Relaxed point defects in Ca2YTh3Sb6 (C2/m)

Each is one defect in a periodic cell, named by the atoms that it adds and removes. Nearby atoms may have rearranged, and its site needn't be the most stable one. Unless it was free, the lattice is the bulk crystal's, which may come from another functional.

One Ca vacancy (Ca7Sb24Th12Y4), relaxed in r2SCAN:
47
Lattice="-9.1231 -6.7713 -7.3004 -15.6365 -13.5427 -0.0035 9.1231 20.314 7.3004" pbc="T T T"
Sb -19.505 -13.536 -5.469
Sb -15.656 -11.317 -5.483
Sb -11.756 -9.001 -5.483
Th -10.411 -6.754 -3.696
Th -6.537 -4.49 -3.695
Th -10.418 -2.3 -3.695
Th -6.525 -0.011 -3.664
Th -18.222 -11.261 -3.609
Th -14.342 -9.071 -3.609
Sb -16.975 -13.525 -1.826
Sb -16.909 -9.013 -1.809
Sb -13.061 -6.769 -1.837
Sb -16.914 -4.544 -1.817
Sb -9.103 -4.546 -1.821
Sb -13.004 -2.23 -1.821
Sb -5.198 -2.229 -1.82
Sb -9.168 -0.008 -1.838
Sb -5.204 2.225 -1.82
Ca -11.747 -9.026 -0.002
Y -7.818 -6.77 -0.002
Ca -11.725 -4.526 -0.001
Ca -7.818 -2.245 -0.002
Y -11.75 0.011 -0.002
Y -3.887 0.011 -0.002
Ca -7.818 2.243 -0.002
Ca -3.889 4.516 -0.001
Y 0 6.743 0
Ca -3.911 9.016 -0.002
Ca 0 11.327 0
Sb -10.438 -2.229 1.817
Sb -6.469 -0.008 1.834
Sb -10.433 2.225 1.816
Sb -2.603 2.222 1.803
Sb 1.272 4.529 1.806
Sb -6.526 4.553 1.817
Sb -2.576 6.774 1.833
Sb 1.278 8.999 1.813
Sb 1.338 13.56 1.823
Th -5.197 2.279 3.636
Th 2.601 11.276 3.637
Th -9.112 -0.011 3.66
Th -9.114 4.505 3.66
Th -5.225 6.789 3.693
Th -1.316 9.05 3.661
Sb -3.91 8.993 5.494
Sb 0.013 11.324 5.48
Sb 3.869 13.549 5.465

One Y vacancy (Ca8Sb24Th12Y3), relaxed in r2SCAN:
47
Lattice="-9.1231 -6.7713 -7.3004 -15.6365 -13.5427 -0.0035 9.1231 20.314 7.3004" pbc="T T T"
Sb -19.511 -13.543 -5.486
Sb -15.651 -11.313 -5.488
Sb -11.756 -8.997 -5.486
Th -18.244 -11.258 -3.656
Th -10.415 -2.255 -3.703
Th -6.547 0 -3.702
Th -14.345 -9.026 -3.601
Th -10.426 -6.771 -3.65
Th -6.516 -4.487 -3.648
Sb -16.93 -9.02 -1.867
Sb -13.036 -6.771 -1.881
Sb -16.93 -4.523 -1.867
Sb -16.987 -13.543 -1.826
Sb -9.108 -4.542 -1.816
Sb -13.004 -2.225 -1.818
Sb -5.195 -2.215 -1.818
Sb -9.163 0 -1.831
Sb -5.195 2.215 -1.818
Ca -11.765 -9.004 -0.007
Y -7.818 -6.771 -0.002
Ca -11.765 -4.539 -0.007
Ca -7.818 -2.246 -0.002
Y -11.721 0 -0.003
Y -3.915 0 0
Ca -7.818 2.246 -0.002
Ca 0 2.286 0
Ca -3.871 4.539 0.004
Ca -3.871 9.004 0.004
Ca 0 11.257 0
Sb -10.441 -2.215 1.815
Sb -6.473 0 1.827
Sb -10.441 2.215 1.815
Sb -2.633 2.225 1.815
Sb -6.528 4.542 1.813
Sb 1.351 13.543 1.822
Sb 1.294 4.523 1.864
Sb -2.6 6.771 1.877
Sb 1.294 9.02 1.864
Th -9.121 4.487 3.644
Th -5.21 6.771 3.646
Th -1.292 9.026 3.598
Th -9.089 0 3.699
Th -5.222 2.255 3.699
Th 2.607 11.258 3.652
Sb -3.88 8.997 5.482
Sb 0.015 11.313 5.484
Sb 3.875 13.543 5.482

One Th vacancy (Ca8Sb24Th11Y4), relaxed in r2SCAN:
47
Lattice="-9.1231 -6.7713 -7.3004 -15.6365 -13.5427 -0.0035 9.1231 20.314 7.3004" pbc="T T T"
Sb -19.518 -13.543 -5.459
Sb -15.664 -11.321 -5.462
Sb -11.767 -8.985 -5.474
Th -18.243 -11.248 -3.653
Th -6.583 -4.537 -3.654
Th -10.425 -2.386 -3.652
Th -14.267 -9.006 -3.649
Th -6.525 0 -3.632
Sb -9.178 0 -1.876
Sb -16.969 -13.543 -1.847
Sb -16.927 -9.003 -1.836
Sb -13.164 -6.771 -1.794
Sb -9.084 -4.558 -1.829
Sb -16.927 -4.539 -1.836
Sb -13.016 -2.227 -1.823
Sb -5.187 -2.222 -1.841
Sb -5.187 2.222 -1.841
Ca -11.711 -8.981 -0.053
Y -7.858 -6.771 -0.052
Ca -11.711 -4.561 -0.053
Ca -7.828 -2.26 -0.03
Y -11.709 0 -0.006
Y -3.869 0 0.05
Ca -7.828 2.26 -0.03
Ca -3.9 4.511 0.027
Y -0.019 6.771 0.003
Ca -3.9 9.031 0.027
Ca -0.016 2.21 0.05
Ca -0.016 11.333 0.05
Sb -10.436 -2.232 1.83
Sb -6.485 0 1.816
Sb -10.436 2.232 1.83
Sb -2.643 2.213 1.826
Sb -6.541 4.55 1.838
Sb 1.289 4.545 1.82
Sb 1.289 8.998 1.82
Sb 1.437 13.543 1.792
Sb -2.549 6.771 1.873
Th -9.12 0 3.647
Th -9.12 4.477 3.647
Th -5.202 6.771 3.629
Th -1.302 9.157 3.649
Th 2.54 11.308 3.647
Th -5.144 2.234 3.651
Sb -3.893 8.998 5.478
Sb 0.039 11.329 5.472
Sb 3.881 13.543 5.482

One Sb vacancy (Ca8Sb23Th12Y4), relaxed in r2SCAN:
47
Lattice="-9.1231 -6.7713 -7.3004 -15.6365 -13.5427 -0.0035 9.1231 20.314 7.3004" pbc="T T T"
Y -16.952 -13.55 -7.289
Sb -19.539 -13.548 -5.471
Sb -15.659 -11.316 -5.49
Sb -11.742 -8.999 -5.489
Th -14.34 -9.052 -3.654
Th -10.428 -6.772 -3.65
Th -18.246 -11.262 -3.648
Th -6.491 -4.514 -3.597
Th -10.391 -2.287 -3.649
Th -6.516 -0.021 -3.638
Sb -16.966 -13.535 -1.823
Sb -16.915 -8.994 -1.79
Sb -13.083 -6.776 -1.814
Sb -16.92 -4.534 -1.813
Sb -9.103 -4.541 -1.814
Sb -12.964 -2.225 -1.845
Sb -5.197 -2.232 -1.805
Sb -9.154 -0.004 -1.837
Sb -5.219 2.196 -1.829
Ca -11.746 -9.013 0.01
Y -15.676 -6.708 -0.048
Ca -11.728 -4.526 0.004
Ca -15.613 -2.24 -0.001
Ca -7.82 -2.245 0.003
Y -11.721 0.004 0.009
Y -3.903 0.002 0.004
Ca -7.83 2.247 0.005
Ca 0.002 2.251 0.001
Ca -3.914 4.514 -0.005
Ca -3.904 9.014 0.013
Sb -10.446 -2.23 1.816
Sb -6.478 0.005 1.827
Sb -10.467 2.242 1.815
Sb -2.597 2.245 1.818
Sb -6.533 4.544 1.808
Sb -2.549 6.75 1.836
Sb 1.288 8.971 1.817
Sb 1.346 13.573 1.84
Th -9.12 0.002 3.643
Th -5.211 2.291 3.635
Th -9.122 4.497 3.65
Th -5.214 6.771 3.646
Th -1.305 9.054 3.644
Th 2.6 11.254 3.655
Sb -3.896 9.009 5.504
Sb 0.004 11.312 5.493
Sb 3.868 13.548 5.476
